Relaxed structures: amorphous Si53B39La8 oxynitride with 45% N

A learned potential made each cell by melting and quenching, and DFT then relaxed it at 0 K.

A cell of the glass, with its volume free (B16La3N27O32Si22), relaxed in r2SCAN+rVV10:
100
Lattice="10.838 0 0 0 10.838 0 0 0 10.838" pbc="T T T"
Si 7.736 0.225 0.091
B 4.882 8.345 0.08
O 8.588 1.588 0.161
O 0.544 9.39 0.185
O 3.985 9.287 0.294
N 1.666 5.62 0.604
O 4.602 7.011 0.56
B 2.54 4.551 0.864
La 2.108 8.253 1.108
O 4.508 2.227 1.305
B 0.527 5.712 1.492
O 7.518 8.083 1.539
O 7.159 10.732 1.572
O 10.786 6.926 1.72
N 2.194 3.417 1.774
B 0.809 3.291 2.24
N 0.019 4.541 2.217
Si 7.092 9.368 2.42
O 8.88 3.266 2.464
O 2.295 0.184 2.578
Si 3.683 2.955 2.555
B 9.475 4.467 2.617
N 0.169 2.053 2.761
B 9.558 2.167 2.935
O 4.343 4.401 2.905
O 5.65 9.333 3.131
Si 0.784 0.481 3.295
O 8.687 5.428 3.294
N 10.483 10.118 3.334
O 1.775 8.173 3.544
La 10.14 7.69 3.732
O 8.106 9.389 3.703
N 8.726 1.339 3.762
Si 3.019 0.485 4.047
N 3.625 2.1 4.058
O 6.891 3.456 4.09
O 6.093 5.882 4.079
B 2.627 7.382 4.083
Si 4.561 5.315 4.241
Si 9.149 10.594 4.196
Si 7.418 4.979 4.318
O 6.217 0.843 4.399
N 3.507 6.546 4.5
Si 5.592 10.187 4.525
Si 7.362 1.992 4.596
O 4.01 10.291 4.77
N 1.556 0.413 4.872
O 4.369 4.268 5.523
O 0.323 6.831 5.569
Si 3.648 2.83 5.684
O 6.29 9.396 5.717
N 7.948 5.325 5.893
N 8.924 10.475 5.951
O 8.347 7.861 6.068
N 7.897 2.178 6.177
Si 1.475 1.015 6.423
N 2.084 2.701 6.411
B 0.62 3.061 6.513
Si 7.731 9.349 6.473
N 10.779 1.735 6.634
B 7.986 6.647 6.558
Si 0.765 5.829 6.68
Si 9.178 1.172 6.771
O 4.504 1.95 6.825
N 0.146 4.323 6.83
B 7.413 4.965 7.214
B 7.727 2.583 7.55
N 2.44 0.238 7.605
N 7.448 6.284 7.832
N 1.765 6.152 7.949
N 7.1 3.809 7.986
O 7.255 9.551 7.993
B 3.163 9.838 7.991
Si 3.883 1.078 8.077
N 2.455 8.558 8.093
B 1.065 8.777 8.177
N 8.586 1.696 8.317
B 2.748 7.097 8.323
N 4.521 10.307 8.323
N 10.664 9.04 8.419
O 3.875 6.681 8.997
Si 6.023 9.882 9.035
La 1.454 4.032 9.135
B 6.424 4.055 9.245
B 7.251 6.307 9.232
O 3.646 2.025 9.433
O 10.581 0.611 9.646
Si 9.57 1.882 9.712
N 6.182 5.404 9.725
O 6.472 0.356 9.898
O 10.38 3.252 9.859
Si 10.338 9.84 9.897
O 5.952 2.995 9.972
O 8.178 6.886 10.082
N 6.1 8.556 10.13
Si 4.606 5.856 10.234
N 8.68 9.668 10.47
Si 4.494 2.837 10.632
Si 7.707 8.276 10.741
N 3.733 4.411 10.758

A cell of the glass, with its volume free (B16La4N26O33Si21), relaxed in r2SCAN+rVV10:
100
Lattice="10.704 0 0 0 10.704 0 0 0 10.704" pbc="T T T"
Si 5.629 4.464 0.225
N 6.532 9.987 0.337
N 8.126 7.715 0.41
B 9.379 8.362 0.354
B 9.698 3.817 0.655
O 9.584 5.143 0.904
O 4.932 3.162 0.966
Si 9.355 1.22 1.354
O 6.091 5.506 1.398
O 10.299 8.332 1.445
Si 0.717 9.58 1.414
N 0.168 0.503 1.703
B 5.78 2.39 1.726
N 9.345 2.868 1.703
Si 6.712 10.648 1.887
O 5.527 1.068 2.007
O 8.22 0.461 2.222
O 6.951 2.905 2.184
N 3.788 6.025 2.184
B 5.167 6.28 2.184
B 2.664 5.327 2.291
B 8.22 3.364 2.461
La 8.215 6.581 2.453
N 1.421 5.128 2.684
N 5.848 7.282 2.914
O 1.47 9.596 2.917
N 6.669 9.579 3.249
Si 0.901 0.453 3.268
B 5.586 8.556 3.358
N 8.372 4.312 3.497
O 2.033 1.379 3.947
O 4.439 9.098 3.921
B 7.767 9.229 3.963
O 10.321 0.723 4.282
La 2.673 7.197 4.265
O 0.21 7.123 4.41
La 0.285 4.465 4.579
N 8.724 8.607 4.556
Si 7.41 3.796 4.777
N 5.785 3.107 4.95
B 5.406 4.507 5.338
B 10.063 0.107 5.449
O 4.22 5.146 5.381
Si 10.099 8.111 5.361
Si 4.301 9.869 5.423
N 4.3 0.947 5.452
Si 2.703 1.688 5.468
B 5.538 1.757 5.469
N 6.709 5.199 5.477
O 8.494 2.891 5.631
O 2.645 3.279 5.681
O 1.924 5.554 5.723
O 0.168 9.642 5.707
N 2.824 9.206 5.792
O 6.632 1.116 6.066
B 3.026 4.737 6.167
O 9.126 0.434 6.343
O 5.52 9.198 6.286
O 9.255 5.621 6.424
Si 8.07 1.648 6.604
N 1.64 0.923 6.656
Si 7.632 5.814 6.727
Si 1.649 9.896 6.686
O 10.147 7.701 6.917
O 7.372 7.385 6.96
B 10.027 6.414 7.4
Si 6.044 8.177 7.444
N 3.305 4.838 7.656
B 0.939 1.558 7.792
O 4.94 7.036 7.768
N 1.069 2.937 8.096
O 5.675 3.043 8.053
O 7.414 4.976 8.083
N 8.219 2.244 8.202
N 1.426 9.28 8.217
B 4.89 2.074 8.647
Si 2.61 3.609 8.577
O 10.443 6.005 8.561
N 10.702 0.806 8.68
Si 7.116 3.511 8.657
Si 3.915 6.109 8.673
O 3.561 2.263 8.755
N 6.523 9.098 8.783
O 5.523 0.977 9.139
Si 9.472 1.845 9.32
Si 0.242 9.914 9.301
B 0.693 3.486 9.444
N 2.848 7.13 9.489
Si 2.577 8.767 9.453
O 3.942 9.671 9.599
Si 5.479 10.162 9.676
O 4.763 5.228 9.824
N 9.461 9.235 9.887
N 1.837 4.151 10.001
N 10.126 3.253 10.056
Si 7.642 8.978 10.08
O 6.964 3.772 10.252
O 8.807 1.022 10.546
La 0.857 6.15 10.579
N 1.406 9.395 10.612

A cell of the glass, with its volume free (B16La3N27O32Si22), relaxed in r2SCAN+rVV10:
100
Lattice="10.7141 0 0 0 10.7141 0 0 0 10.7141" pbc="T T T"
Si 2.192 8.204 0.003
N 2.884 2.179 0.081
O 8.772 5.269 0.326
B 5.938 7.796 0.298
La 9.454 1.732 0.447
B 4.206 2.99 0.357
N 0.441 5.574 0.585
N 7.337 7.669 0.633
N 0.876 9.104 0.629
O 5.409 9.07 0.663
O 9.165 10.025 0.819
O 3.821 4.334 0.876
B 9.928 4.863 0.963
O 3.413 10.314 1.011
B 6.499 1.864 1.051
O 2.55 7.155 1.208
O 1.004 0.679 1.339
Si 2.673 1.007 1.251
N 5.151 2.255 1.366
B 1.051 10.038 1.758
N 9.973 3.756 1.867
Si 1.378 6.2 1.865
N 7.545 1.437 1.96
La 7.414 9.394 2.22
Si 3.807 4.838 2.411
O 4.96 5.977 2.606
O 2.253 5.179 2.767
N 3.026 1.396 2.885
Si 4.541 2.173 2.999
N 0.461 7.151 2.968
N 1.4 9.857 3.185
O 4.26 3.701 3.471
Si 9.569 3.767 3.452
Si 7.341 1.909 3.577
N 7.915 3.494 3.874
B 5.443 6.086 3.882
Si 1.42 8.269 3.86
N 5.704 1.542 4.024
Si 2.328 0.426 4.087
Si 9.912 7.088 4.125
N 8.537 7.977 4.06
N 6.846 6.149 4.195
O 2.891 7.757 4.209
O 9.484 5.374 4.292
O 10.342 2.668 4.356
N 7.786 0.593 4.63
Si 7.765 4.908 4.801
B 7.361 7.476 4.762
B 6.27 0.508 4.872
O 4.525 6.21 4.895
O 3.403 10.348 4.99
O 1.588 1.356 5.212
B 3.72 7.27 5.177
N 0.395 7.989 5.3
Si 0.249 2.095 5.743
N 6.659 8.066 5.811
N 5.694 10.378 5.81
B 4.28 10.416 6.074
Si 8.427 0.666 6.233
B 0.855 8.702 6.334
O 3.879 7.837 6.405
N 7.806 4.695 6.461
N 10.118 0.825 6.601
B 6.636 9.422 6.636
O 7.959 2.168 6.659
O 0.278 3.394 6.726
Si 5.465 7.55 6.978
O 7.887 10.077 6.991
B 7.669 3.389 7.112
N 1.315 9.564 7.25
N 3.808 10.568 7.432
N 5.459 6.009 7.619
O 5.913 8.888 7.824
B 2.438 10.512 7.756
Si 0.226 0.087 7.922
Si 6.95 5.328 7.885
O 5.634 1.358 8.114
Si 0.696 3.909 8.219
N 7.048 3.657 8.38
B 4.773 0.317 8.47
N 1.695 0.792 8.509
N 2.336 3.728 8.497
O 10.709 5.344 8.567
O 7.81 6.262 8.871
Si 6.115 2.504 9.152
O 10.057 10.28 9.191
La 3.83 5.591 9.328
Si 2.003 2.305 9.353
O 0.246 2.73 9.402
O 1.635 7.186 9.506
O 4.761 0.049 9.787
O 4.878 3.304 9.818
Si 0.228 6.403 9.793
O 3.436 8.806 9.939
N 9.734 7.597 9.979
O 6.993 1.901 10.425
Si 8.265 6.722 10.352
O 5.21 6.813 10.484
Si 10.084 9.19 10.48
B 4.282 9.746 10.675

A cell of the glass, with its volume free (B16La3N27O34Si23), relaxed in r2SCAN+rVV10:
103
Lattice="10.933 0 0 0 10.933 0 0 0 10.933" pbc="T T T"
B 10.117 6.081 0.104
O 3.1 9.782 0.096
Si 1.649 10.591 0.056
B 7.327 4.139 0.285
N 6.311 5.204 0.31
O 1.395 7.24 0.28
Si 8.917 1.925 0.804
O 6.76 9.832 0.82
N 7.384 2.806 0.88
N 1.592 4.172 1.201
O 10.052 2.991 1.261
O 10.18 5.628 1.371
B 3.293 10.179 1.435
O 9.065 0.691 1.832
B 6.316 2.456 1.793
Si 10.917 4.236 1.752
Si 6.191 6.014 1.808
N 2.007 10.903 1.764
O 5.197 3.239 1.908
O 4.414 9.979 2.139
Si 5.964 9.36 2.151
B 2.325 3.884 2.251
N 5.883 7.654 2.277
O 7.395 5.319 2.628
N 4.67 5.712 2.643
O 6.448 1.455 2.672
B 1.362 0.19 3.058
B 9.648 0.766 3.104
O 0.077 0.645 3.221
Si 4.693 4.134 3.184
B 4.898 7.034 3.259
N 3.019 3.604 3.364
O 10.831 4.151 3.397
N 6.795 9.89 3.508
Si 7.06 0.555 3.878
N 8.729 1.003 4.162
La 8.227 4.058 4.242
O 2.054 10.873 4.239
O 1.367 6.052 4.538
O 8.915 6.893 4.542
N 4.702 7.576 4.525
B 2.708 2.967 4.647
N 5.561 3.825 4.604
Si 0.572 4.651 4.807
La 7.071 8.23 5.035
N 3.584 1.929 5.143
N 6.24 1.063 5.298
N 1.608 3.435 5.428
Si 5.217 2.36 5.483
Si 2.791 0.467 5.589
B 1.381 6.967 5.565
B 8.817 1.165 5.682
N 10.225 4.988 5.891
Si 9.739 6.685 5.897
N 9.205 2.494 6.033
Si 4.137 7.123 6.029
B 5.563 4.58 6.06
O 6.994 5.15 6.146
N 0.199 7.644 6.116
O 3.74 10.181 6.096
O 4.581 5.58 6.352
N 8.191 0.13 6.474
B 6.825 0.297 6.463
N 2.469 7.261 6.463
N 1.768 1.08 6.893
N 5.389 3.307 6.915
B 4.777 9.748 6.901
Si 1.622 2.779 7.035
Si 9.811 3.652 7.006
O 8.626 6.94 7.096
N 4.948 8.266 7.127
Si 1.271 8.111 7.393
N 5.774 10.663 7.423
Si 7.691 5.651 7.567
O 0.277 3.274 7.804
O 1.706 9.602 7.787
O 2.8 3.413 7.994
N 8.816 4.476 8.143
Si 1.196 0.156 8.191
Si 4.404 3.042 8.237
O 10.512 0.103 8.327
B 5.542 0.553 8.594
O 4.515 1.485 8.649
N 6.505 6.178 8.6
Si 5.419 7.582 8.662
O 0.767 7.521 8.835
O 4.736 4.022 9.499
B 9.27 4.66 9.481
O 6.15 8.726 9.499
N 4.289 6.692 9.622
O 6.312 0.43 9.719
O 1.749 0.667 9.677
O 8.51 9.82 9.748
Si 5.477 5.467 9.786
Si 9.827 10.73 9.767
O 10.481 5.205 9.943
La 2.264 5.588 9.964
Si 6.947 9.926 10.169
O 9.403 1.277 10.331
Si 0.304 8.077 10.387
O 8.427 4.422 10.489
N 0.164 9.771 10.601
O 9.789 7.36 10.7

A cell of the glass, with its volume free (B16La3N27O32Si22), relaxed in r2SCAN+rVV10:
100
Lattice="10.627 0 0 0 10.627 0 0 0 10.627" pbc="T T T"
N 10.515 5.43 0.045
B 9.341 0.286 0.157
B 0.762 4.213 0.158
B 6.203 1.74 0.894
Si 6.107 7.712 0.903
B 7.743 3.737 1.023
N 3.649 3.821 1.081
Si 4.028 5.509 1.065
O 5.256 9.072 1.071
O 0.591 3.329 1.173
Si 4.34 10.422 1.159
N 9.694 1.111 1.341
Si 0.676 1.672 1.293
N 7.246 2.481 1.568
N 5.482 6.269 1.647
O 7.542 8.075 1.629
O 5.327 1.029 1.708
O 7.793 4.86 1.803
O 2.908 6.464 1.845
N 3.205 10.069 2.332
Si 8.46 1.618 2.377
O 1.61 1.347 2.577
Si 6.487 5.333 2.687
N 0.594 9.688 2.802
O 7.674 0.368 3.044
B 1.8 10.521 3.014
B 10.516 8.689 3.134
Si 7.921 7.901 3.178
O 5.687 4.144 3.345
La 3.726 3.005 3.354
Si 3.046 6.758 3.433
O 9.119 2.559 3.502
N 9.581 7.677 3.548
O 7.124 6.535 3.684
O 4.167 7.978 3.902
Si 3.735 9.639 3.892
O 1.725 7.514 4.012
N 3.26 5.309 4.286
O 7.264 8.987 4.264
Si 6.758 10.612 4.314
O 9.482 4.977 4.368
N 2.335 10.343 4.504
Si 9.882 3.44 4.564
O 0.853 3.055 4.666
N 5.081 10.364 4.726
Si 9.676 6.508 4.851
N 6.795 1.263 5.486
Si 1.606 7.489 5.644
B 3.252 5.473 5.677
La 5.937 7.517 5.743
B 1.559 10.243 5.698
O 0.353 6.485 5.786
O 8.458 6.938 5.88
O 3.934 2.04 5.991
O 6.117 5.256 6.022
Si 0.722 2.217 6.132
Si 5.158 0.872 6.157
N 9.55 2.697 6.151
O 2.921 6.758 6.246
O 1.424 8.937 6.319
N 0.898 0.624 6.382
Si 8.117 1.481 6.543
N 3.82 4.58 6.694
O 8.7 0.055 6.859
B 5.107 5.219 6.873
Si 3.34 3.064 7.209
B 8.672 7.479 7.155
N 1.579 3.146 7.277
B 9.167 3.296 7.489
N 5.171 0.409 7.727
O 5.109 6.373 7.715
O 9.805 7.785 7.693
N 7.915 2.646 7.827
O 7.424 7.706 7.797
N 10.036 4.086 8.327
La 10.315 9.878 8.289
B 0.905 3.787 8.392
N 3.959 2.77 8.787
B 7.302 7.096 9.05
Si 4.791 1.234 9.121
O 3.647 8.15 9.117
Si 4.626 6.857 9.18
O 8.298 6.219 9.362
B 2.34 8.39 9.442
O 1.922 9.745 9.391
Si 7.721 2.25 9.489
N 1.62 3.97 9.644
O 8.801 1.037 9.689
Si 9.204 4.92 9.654
N 1.372 7.452 9.771
N 6.151 7.371 9.857
Si 3.344 3.891 9.988
N 3.948 5.557 9.973
B 2.36 0.222 10.097
N 6.183 1.717 10.08
B 0.624 6.529 10.223
N 3.769 0.424 10.311
N 8.196 3.711 10.303
O 1.354 1.056 10.542
O 9.623 9.663 10.534

A cell of the glass, with its volume free (B16La4N26O33Si21), relaxed in r2SCAN+rVV10:
100
Lattice="10.8645 0 0 0 10.8645 0 0 0 10.8645" pbc="T T T"
B 0.848 5.396 0.064
B 1.902 0.645 0.265
N 2.134 5.923 0.298
B 8.969 7.984 0.452
O 5.33 2.114 0.57
O 7.203 4.62 0.551
B 7.728 5.701 0.808
O 10.649 5.696 0.843
N 8.536 6.738 1.162
N 9.918 8.776 1.205
B 2.449 6.94 1.318
N 2.182 0.264 1.599
O 8.737 2.445 1.711
N 1.618 8.125 1.7
B 9.761 6.087 1.768
B 0.236 8.387 2.014
N 3.638 6.709 2.128
N 4.186 9.185 2.263
Si 2.536 9.49 2.317
La 4.952 0.573 2.476
B 9.531 9.309 2.525
B 4.516 7.808 2.628
O 8.585 10.208 2.859
O 9.931 5.899 3.084
Si 8.149 2.638 3.202
Si 1.922 0.894 3.316
N 10.561 8.745 3.335
O 7.239 3.909 3.383
O 1.685 5.264 3.424
O 7.124 1.317 3.484
Si 3.209 5.958 3.616
N 5.462 7.395 3.636
O 3.401 1.549 3.692
O 1.99 10.153 3.755
N 0.92 2.014 3.997
O 6.35 9.913 4.127
Si 7.706 10.771 4.095
O 9.332 2.271 4.245
O 4.074 4.712 4.184
Si 0.256 5.527 4.178
B 10.644 2.729 4.341
La 6.318 5.344 4.846
O 2.941 7.067 4.786
Si 5.631 8.573 4.812
Si 10.323 8.232 4.93
N 10.732 4.086 4.979
O 8.692 7.976 5.011
N 0.372 6.838 5.291
La 2.642 3.315 5.442
O 4.342 9.294 5.481
O 8.291 0.047 5.576
O 8.506 5.002 5.766
B 9.646 4.377 5.978
O 10.544 9.404 6.018
Si 1.943 7.002 6.104
N 6.566 7.834 6.129
B 7.998 7.79 6.181
O 4.534 2.574 6.508
N 2.048 8.58 6.888
N 2.322 5.658 7.043
Si 3.662 9.315 6.989
Si 7.771 0.441 7.054
O 6.173 0.524 7.075
N 4.949 5.761 7.179
N 3.459 0.166 7.343
N 9.954 3.846 7.336
Si 0.645 9.44 7.304
Si 4.766 1.275 7.404
O 8.664 7.573 7.364
O 8.301 1.923 7.46
Si 5.629 7.407 7.561
O 0.88 0.147 7.692
B 3.521 5.733 7.766
B 9.113 2.873 7.926
N 4.624 8.559 8.088
O 8.322 10.257 8.131
Si 2.237 0.662 8.393
O 1.987 2.304 8.447
O 10.678 9.02 8.655
Si 5.464 5.333 8.799
N 6.644 6.575 8.839
Si 10.106 4.53 8.897
Si 8.251 7.067 8.855
O 4.731 1.648 9.017
N 3.829 5.654 9.246
O 9.313 5.875 9.214
O 9.162 3.172 9.334
Si 9.353 9.732 9.296
O 5.787 3.861 9.454
N 0.648 4.413 9.831
Si 1.655 3.035 9.888
O 2.451 0.135 9.97
N 8.567 8.346 10.003
Si 4.653 2.82 10.131
N 9.585 0.27 10.266
B 3.094 5.133 10.338
B 10.605 1.04 10.534
N 3.157 3.613 10.498
N 0.878 1.749 10.824
La 7.627 2.209 10.786
